Relaxed structures from a DFT study of CHOH adsorbed on Rh(111) precovered with 3.0 CH2CHCH2 per nm²

They can include metastable forms and reference structures, such as a clean host or a free molecule. Learned potentials proposed many of the starting structures, and made any amorphous part.

A slab (C10H17ORh64), relaxed in rev-vdW-DF2 with the first 32 atoms held:
92
Lattice="10.7803 0 0 -5.3901 9.336 0 0 0 22.5" pbc="T T F"
Rh 0 1.556 6
Rh 2.695 1.556 6
Rh 5.39 1.556 6
Rh 8.085 1.556 6
Rh -1.347 3.89 6
Rh 1.347 3.89 6
Rh 4.043 3.89 6
Rh 6.738 3.89 6
Rh -2.695 6.224 6
Rh 0 6.224 6
Rh 2.695 6.224 6
Rh 5.39 6.224 6
Rh -4.043 8.558 6
Rh -1.348 8.558 6
Rh 1.348 8.558 6
Rh 4.043 8.558 6
Rh 1.347 0.778 8.2
Rh 4.043 0.778 8.2
Rh 6.738 0.778 8.2
Rh 9.433 0.778 8.2
Rh 0 3.112 8.2
Rh 2.695 3.112 8.2
Rh 5.39 3.112 8.2
Rh 8.085 3.112 8.2
Rh -1.347 5.446 8.2
Rh 1.347 5.446 8.2
Rh 4.043 5.446 8.2
Rh 6.738 5.446 8.2
Rh -2.695 7.78 8.2
Rh 0 7.78 8.2
Rh 2.695 7.78 8.2
Rh 5.39 7.78 8.2
Rh 2.687 4.67 10.344
Rh 0.003 0.013 10.358
Rh 2.707 0.005 10.398
Rh 8.068 0.002 10.369
Rh -1.342 2.333 10.381
Rh 1.34 2.331 10.384
Rh 4.025 2.323 10.373
Rh 6.728 2.338 10.386
Rh -0.015 4.684 10.379
Rh 5.39 4.67 10.385
Rh 8.074 4.66 10.361
Rh -1.348 7.011 10.392
Rh 1.34 7.003 10.387
Rh 4.049 7 10.381
Rh 6.732 7.01 10.366
Rh -0.001 9.332 10.372
Rh 5.336 1.578 12.49
Rh -1.384 3.883 12.511
Rh 1.331 3.927 12.496
Rh 4.001 3.9 12.499
Rh -2.717 6.23 12.486
Rh 2.689 6.222 12.512
Rh -4.053 8.552 12.495
Rh 4.072 8.552 12.493
Rh -0.014 1.575 12.616
Rh 8.08 1.559 12.632
Rh 6.707 3.883 12.645
Rh 1.373 8.605 12.635
Rh 2.675 1.584 12.74
Rh -0.004 6.223 12.719
Rh 5.368 6.232 12.732
Rh -1.346 8.546 12.651
C 7.578 0.368 14.191
C 1.663 1.179 14.742
C 0.281 1.637 14.699
C 6.441 4.204 14.715
C 6.253 5.649 14.727
C -1.178 8.093 14.714
H 3.004 9.152 14.705
H 6.101 1.434 14.769
C 2.794 2.037 14.829
C -0.267 5.706 14.793
C 4.995 6.309 14.832
C -0.093 7.116 14.764
H 7.151 6.254 14.904
H 1.818 0.114 14.954
H 0.122 2.67 15.038
H 2.621 3.102 15.029
H -1.263 5.291 14.988
H 0.896 7.504 15.026
H -2.151 7.7 15.043
H -0.446 0.943 15.139
H 5.56 3.641 15.059
H 4.112 5.718 15.1
O 6.786 0.866 15.202
H 7.37 3.847 15.179
H 0.558 5.088 15.158
H 4.976 7.343 15.191
H -0.933 9.038 15.211
H 3.721 1.647 15.256

A slab (C10H17ORh64), relaxed in rev-vdW-DF2 with the first 32 atoms held:
92
Lattice="10.7803 0 0 -5.3901 9.336 0 0 0 22.5" pbc="T T F"
Rh 0 1.556 6
Rh 2.695 1.556 6
Rh 5.39 1.556 6
Rh 8.085 1.556 6
Rh -1.347 3.89 6
Rh 1.347 3.89 6
Rh 4.043 3.89 6
Rh 6.738 3.89 6
Rh -2.695 6.224 6
Rh 0 6.224 6
Rh 2.695 6.224 6
Rh 5.39 6.224 6
Rh -4.043 8.558 6
Rh -1.348 8.558 6
Rh 1.348 8.558 6
Rh 4.043 8.558 6
Rh 1.347 0.778 8.2
Rh 4.043 0.778 8.2
Rh 6.738 0.778 8.2
Rh 9.433 0.778 8.2
Rh 0 3.112 8.2
Rh 2.695 3.112 8.2
Rh 5.39 3.112 8.2
Rh 8.085 3.112 8.2
Rh -1.347 5.446 8.2
Rh 1.347 5.446 8.2
Rh 4.043 5.446 8.2
Rh 6.738 5.446 8.2
Rh -2.695 7.78 8.2
Rh 0 7.78 8.2
Rh 2.695 7.78 8.2
Rh 5.39 7.78 8.2
Rh 4.032 2.337 10.344
Rh 8.08 0.005 10.385
Rh 6.74 2.338 10.381
Rh 9.424 2.325 10.363
Rh 1.331 2.35 10.382
Rh -0.003 4.677 10.391
Rh 2.685 4.668 10.387
Rh 5.395 4.665 10.379
Rh 8.078 4.677 10.369
Rh -4.043 7.018 10.366
Rh -1.341 7.003 10.386
Rh 1.344 6.997 10.37
Rh 4.025 7.004 10.367
Rh -5.38 9.333 10.392
Rh -2.708 9.331 10.387
Rh -0.013 9.33 10.358
Rh -0.039 1.551 12.513
Rh 2.682 1.591 12.497
Rh 5.348 1.564 12.495
Rh -1.374 3.899 12.487
Rh 4.031 3.889 12.513
Rh -2.713 6.22 12.499
Rh 5.408 6.215 12.491
Rh 1.286 8.586 12.489
Rh 8.051 1.553 12.646
Rh 2.706 6.266 12.624
Rh -1.353 8.595 12.634
Rh 4.023 8.554 12.626
Rh 1.334 3.89 12.721
Rh 6.711 3.896 12.735
Rh -0.012 6.221 12.652
Rh -4.06 8.571 12.732
C 3.492 7.358 14.182
C 7.794 1.884 14.716
C 7.574 3.326 14.733
C 0.162 5.792 14.716
H 4.304 6.795 14.693
C -3.055 8.154 14.737
C -1.733 8.763 14.7
C 1.044 3.39 14.795
C 6.299 3.952 14.83
C 1.231 4.797 14.766
H 2.021 8.434 14.772
C -4.268 8.888 14.837
H 8.456 3.951 14.924
H -3.092 7.073 14.933
H 3.675 0.489 14.987
H 0.042 2.985 14.986
H 2.224 5.172 15.03
H 1.187 0.618 15.078
H 6.926 1.302 15.06
H 5.429 3.334 15.081
H -0.82 5.431 15.056
H 8.731 1.547 15.18
H 1.863 2.769 15.168
H 6.245 4.981 15.197
H 0.437 6.737 15.195
O 2.715 7.868 15.198
H -0.944 8.188 15.195
H 5.623 8.396 15.232

A slab (C10H17ORh64), relaxed in rev-vdW-DF2 with the first 32 atoms held:
92
Lattice="10.7803 0 0 -5.3901 9.336 0 0 0 22.5" pbc="T T F"
Rh 0 1.556 6
Rh 2.695 1.556 6
Rh 5.39 1.556 6
Rh 8.085 1.556 6
Rh -1.347 3.89 6
Rh 1.347 3.89 6
Rh 4.043 3.89 6
Rh 6.738 3.89 6
Rh -2.695 6.224 6
Rh 0 6.224 6
Rh 2.695 6.224 6
Rh 5.39 6.224 6
Rh -4.043 8.558 6
Rh -1.348 8.558 6
Rh 1.348 8.558 6
Rh 4.043 8.558 6
Rh 1.347 0.778 8.2
Rh 4.043 0.778 8.2
Rh 6.738 0.778 8.2
Rh 9.433 0.778 8.2
Rh 0 3.112 8.2
Rh 2.695 3.112 8.2
Rh 5.39 3.112 8.2
Rh 8.085 3.112 8.2
Rh -1.347 5.446 8.2
Rh 1.347 5.446 8.2
Rh 4.043 5.446 8.2
Rh 6.738 5.446 8.2
Rh -2.695 7.78 8.2
Rh 0 7.78 8.2
Rh 2.695 7.78 8.2
Rh 5.39 7.78 8.2
Rh -2.696 4.668 10.347
Rh 2.685 0.022 10.382
Rh 5.402 0.008 10.373
Rh 8.09 0.002 10.42
Rh 10.765 0.004 10.359
Rh 1.342 2.336 10.387
Rh 4.042 2.323 10.398
Rh 6.728 2.318 10.388
Rh 9.417 2.326 10.376
Rh 0.009 4.659 10.38
Rh 2.687 4.662 10.357
Rh 5.376 4.679 10.378
Rh -1.345 7.014 10.361
Rh 1.343 7.018 10.365
Rh 4.039 7.013 10.383
Rh 6.726 7.006 10.368
Rh -0.038 1.555 12.496
Rh -1.36 3.925 12.509
Rh 4.043 3.901 12.495
Rh 6.734 3.923 12.489
Rh -2.68 6.222 12.516
Rh 2.696 6.194 12.485
Rh -4.037 8.559 12.498
Rh -1.393 8.587 12.488
Rh 5.396 1.569 12.64
Rh 1.327 3.892 12.62
Rh -0.013 6.231 12.633
Rh 1.299 8.514 12.636
Rh 4.049 8.538 12.63
Rh 2.656 1.556 12.74
Rh 8.078 1.576 12.718
Rh 5.4 6.213 12.719
C 0.704 7.286 14.203
C 5.852 1.735 14.7
C 2.508 2.65 14.741
C 1.429 3.626 14.704
H 1.581 6.868 14.739
C 5.421 7.259 14.705
H -1.012 7.948 14.745
C 4.306 8.201 14.7
C 2.315 1.243 14.827
C 7.242 1.295 14.767
C 8.358 2.174 14.775
C 5.282 5.848 14.822
H 8.188 3.247 14.928
H -4.355 7.678 14.866
H 1.302 0.879 15.035
H 5.706 2.788 14.986
H 3.512 3.036 14.952
H 7.407 0.256 15.063
H 0.453 3.26 15.05
H 1.677 4.604 15.136
H 4.303 5.443 15.103
H 3.371 7.787 15.101
H 4.545 9.175 15.146
H 5.155 1.061 15.211
H 9.313 1.816 15.169
H 6.138 5.264 15.172
O -0.158 7.705 15.19
H 3.108 0.626 15.255

A slab (C10H17ORh64), relaxed in rev-vdW-DF2 with the first 32 atoms held:
92
Lattice="10.7803 0 0 -5.3901 9.336 0 0 0 22.5" pbc="T T F"
Rh 0 1.556 6
Rh 2.695 1.556 6
Rh 5.39 1.556 6
Rh 8.085 1.556 6
Rh -1.347 3.89 6
Rh 1.347 3.89 6
Rh 4.043 3.89 6
Rh 6.738 3.89 6
Rh -2.695 6.224 6
Rh 0 6.224 6
Rh 2.695 6.224 6
Rh 5.39 6.224 6
Rh -4.043 8.558 6
Rh -1.348 8.558 6
Rh 1.348 8.558 6
Rh 4.043 8.558 6
Rh 1.347 0.778 8.2
Rh 4.043 0.778 8.2
Rh 6.738 0.778 8.2
Rh 9.433 0.778 8.2
Rh 0 3.112 8.2
Rh 2.695 3.112 8.2
Rh 5.39 3.112 8.2
Rh 8.085 3.112 8.2
Rh -1.347 5.446 8.2
Rh 1.347 5.446 8.2
Rh 4.043 5.446 8.2
Rh 6.738 5.446 8.2
Rh -2.695 7.78 8.2
Rh 0 7.78 8.2
Rh 2.695 7.78 8.2
Rh 5.39 7.78 8.2
Rh 5.387 0 10.336
Rh 2.681 0.005 10.379
Rh 8.092 0.004 10.387
Rh -1.346 2.33 10.36
Rh 1.345 2.345 10.396
Rh 4.019 2.336 10.376
Rh 6.734 2.344 10.384
Rh -0.002 4.672 10.393
Rh 2.689 4.665 10.369
Rh 5.393 4.657 10.396
Rh 8.07 4.67 10.362
Rh -4.046 7.01 10.374
Rh -1.348 6.99 10.379
Rh 1.34 6.998 10.378
Rh 4.035 6.987 10.356
Rh 5.388 9.332 10.383
Rh 5.365 1.543 12.496
Rh -0.024 1.58 12.5
Rh -1.371 3.896 12.49
Rh 4.02 3.865 12.505
Rh -2.741 6.228 12.505
Rh -1.329 8.552 12.496
Rh 1.32 8.575 12.5
Rh 4.034 8.604 12.54
Rh 8.055 1.546 12.626
Rh 2.72 6.223 12.601
Rh 5.367 6.245 12.639
Rh -4.021 8.562 12.605
Rh 2.7 1.554 12.725
Rh 1.308 3.917 12.655
Rh 6.711 3.898 12.725
Rh -0.018 6.249 12.735
C 4.032 6.463 14.117
C 1.901 0.935 14.732
C 7.878 1.765 14.713
C 7.708 3.206 14.722
C 0.966 4.306 14.713
O 3.984 7.812 14.685
C -3.745 8.837 14.683
C 3.198 1.515 14.808
C 6.466 3.892 14.839
C 0.684 5.74 14.768
C -0.601 6.346 14.801
H -2.158 3.796 14.868
H 4.016 5.732 14.95
H 4.05 0.856 15.015
H 1.04 1.578 14.952
H 0.129 3.668 15.038
H -1.489 5.739 15.009
H 1.533 6.38 15.029
H 3.061 7.994 14.968
H -2.899 8.212 15
H 7.008 1.192 15.065
H 8.828 1.408 15.134
H 5.582 3.309 15.123
H -4.695 8.521 15.127
H 3.308 2.528 15.203
H 1.905 4.027 15.209
H 6.472 4.923 15.205
H -0.674 7.378 15.156

A slab (C10H17ORh64), relaxed in rev-vdW-DF2 with the first 32 atoms held:
92
Lattice="10.7803 0 0 -5.3901 9.336 0 0 0 22.5" pbc="T T F"
Rh 0 1.556 6
Rh 2.695 1.556 6
Rh 5.39 1.556 6
Rh 8.085 1.556 6
Rh -1.347 3.89 6
Rh 1.347 3.89 6
Rh 4.043 3.89 6
Rh 6.738 3.89 6
Rh -2.695 6.224 6
Rh 0 6.224 6
Rh 2.695 6.224 6
Rh 5.39 6.224 6
Rh -4.043 8.558 6
Rh -1.348 8.558 6
Rh 1.348 8.558 6
Rh 4.043 8.558 6
Rh 1.347 0.778 8.2
Rh 4.043 0.778 8.2
Rh 6.738 0.778 8.2
Rh 9.433 0.778 8.2
Rh 0 3.112 8.2
Rh 2.695 3.112 8.2
Rh 5.39 3.112 8.2
Rh 8.085 3.112 8.2
Rh -1.347 5.446 8.2
Rh 1.347 5.446 8.2
Rh 4.043 5.446 8.2
Rh 6.738 5.446 8.2
Rh -2.695 7.78 8.2
Rh 0 7.78 8.2
Rh 2.695 7.78 8.2
Rh 5.39 7.78 8.2
Rh -2.696 4.678 10.341
Rh 0.007 -0.001 10.361
Rh 2.689 0 10.387
Rh 8.081 0.001 10.384
Rh 1.348 2.341 10.396
Rh 4.028 2.323 10.386
Rh 6.733 2.329 10.371
Rh 9.428 2.321 10.378
Rh 0.004 4.673 10.382
Rh 2.677 4.671 10.36
Rh 5.378 4.673 10.367
Rh -1.345 7.002 10.38
Rh 1.343 7.009 10.4
Rh 4.04 6.995 10.375
Rh 6.727 7.005 10.396
Rh 0.002 9.332 10.36
Rh -0.02 1.571 12.499
Rh 5.376 1.584 12.507
Rh -1.389 3.89 12.492
Rh 4.021 3.89 12.504
Rh 6.734 3.901 12.504
Rh -2.716 6.215 12.515
Rh 2.703 6.234 12.511
Rh -1.337 8.549 12.502
Rh 4.052 8.558 12.509
Rh 1.325 3.909 12.628
Rh -4.045 8.567 12.618
Rh 1.358 8.582 12.624
Rh 2.709 1.546 12.737
Rh 8.086 1.576 12.727
Rh -0.029 6.229 12.723
Rh 5.379 6.223 12.76
C 5.196 6.009 14.61
C 1.896 0.977 14.738
C 7.247 1.083 14.72
H 5.49 4.153 14.662
C 1.046 4.265 14.693
C 0.725 5.688 14.736
C -3.875 8.904 14.693
C 1.611 8.98 14.689
C 3.239 1.44 14.812
C 8.536 1.676 14.817
C -0.601 6.202 14.791
H 6.378 1.725 14.918
H 4.027 0.704 15.008
H 1.099 1.689 14.974
H 0.223 3.616 15.026
H -1.426 5.506 14.987
H 1.55 6.366 14.979
H 2.467 8.378 15.033
H 9.388 1.037 15.076
H -3.113 8.201 15.062
H -4.864 8.705 15.126
H 3.441 2.434 15.217
H 8.615 2.71 15.166
H 2.002 4.011 15.17
H -0.77 7.21 15.177
H 0.673 8.677 15.173
O 5.3 4.889 15.321
H 4.988 6.843 15.304

A slab (C9H15Rh64), relaxed in rev-vdW-DF2 with the first 32 atoms held:
88
Lattice="10.7803 0 0 -5.3901 9.336 0 0 0 22.5" pbc="T T F"
Rh 0 1.556 6
Rh 2.695 1.556 6
Rh 5.39 1.556 6
Rh 8.085 1.556 6
Rh -1.347 3.89 6
Rh 1.347 3.89 6
Rh 4.043 3.89 6
Rh 6.738 3.89 6
Rh -2.695 6.224 6
Rh 0 6.224 6
Rh 2.695 6.224 6
Rh 5.39 6.224 6
Rh -4.043 8.558 6
Rh -1.348 8.558 6
Rh 1.348 8.558 6
Rh 4.043 8.558 6
Rh 1.347 0.778 8.2
Rh 4.043 0.778 8.2
Rh 6.738 0.778 8.2
Rh 9.433 0.778 8.2
Rh 0 3.112 8.2
Rh 2.695 3.112 8.2
Rh 5.39 3.112 8.2
Rh 8.085 3.112 8.2
Rh -1.347 5.446 8.2
Rh 1.347 5.446 8.2
Rh 4.043 5.446 8.2
Rh 6.738 5.446 8.2
Rh -2.695 7.78 8.2
Rh 0 7.78 8.2
Rh 2.695 7.78 8.2
Rh 5.39 7.78 8.2
Rh 2.694 4.666 10.345
Rh 0.007 0.011 10.362
Rh 2.701 0.003 10.398
Rh 5.375 0.001 10.364
Rh -1.34 2.338 10.375
Rh 1.341 2.328 10.385
Rh 4.022 2.324 10.382
Rh 6.724 2.347 10.38
Rh -0.011 4.685 10.377
Rh 5.39 4.672 10.385
Rh 8.074 4.667 10.362
Rh -1.355 7.006 10.393
Rh 1.336 6.997 10.371
Rh 4.056 6.998 10.386
Rh 6.731 7.012 10.371
Rh 2.684 9.334 10.363
Rh 5.386 1.557 12.513
Rh 8.073 1.558 12.522
Rh -1.373 3.893 12.508
Rh 1.335 3.924 12.495
Rh 4.011 3.894 12.501
Rh -2.715 6.232 12.497
Rh 2.691 6.221 12.509
Rh -4.06 8.552 12.502
Rh 1.37 8.573 12.509
Rh 4.028 8.579 12.514
Rh -0.026 1.573 12.627
Rh 6.719 3.873 12.64
Rh -1.339 8.55 12.638
Rh 2.68 1.581 12.728
Rh -0.001 6.216 12.718
Rh 5.367 6.235 12.73
C 1.692 1.185 14.74
C 0.305 1.629 14.705
C 6.481 4.189 14.711
C 6.272 5.631 14.726
C 0.02 7.225 14.714
C -1.079 8.187 14.704
C 2.812 2.06 14.812
C -0.138 5.816 14.817
C 5.006 6.273 14.833
H 7.164 6.25 14.898
H 1.026 7.636 14.884
H 1.861 0.123 14.956
H 0.139 2.661 15.045
H 2.622 3.123 15.005
H -0.417 0.925 15.138
H 5.622 3.595 15.054
H -1.121 5.411 15.083
H 4.133 5.665 15.095
H -2.027 7.793 15.098
H -0.815 9.156 15.146
H 3.756 1.693 15.221
H 7.427 3.851 15.156
H 0.709 5.216 15.163
H 4.965 7.305 15.193
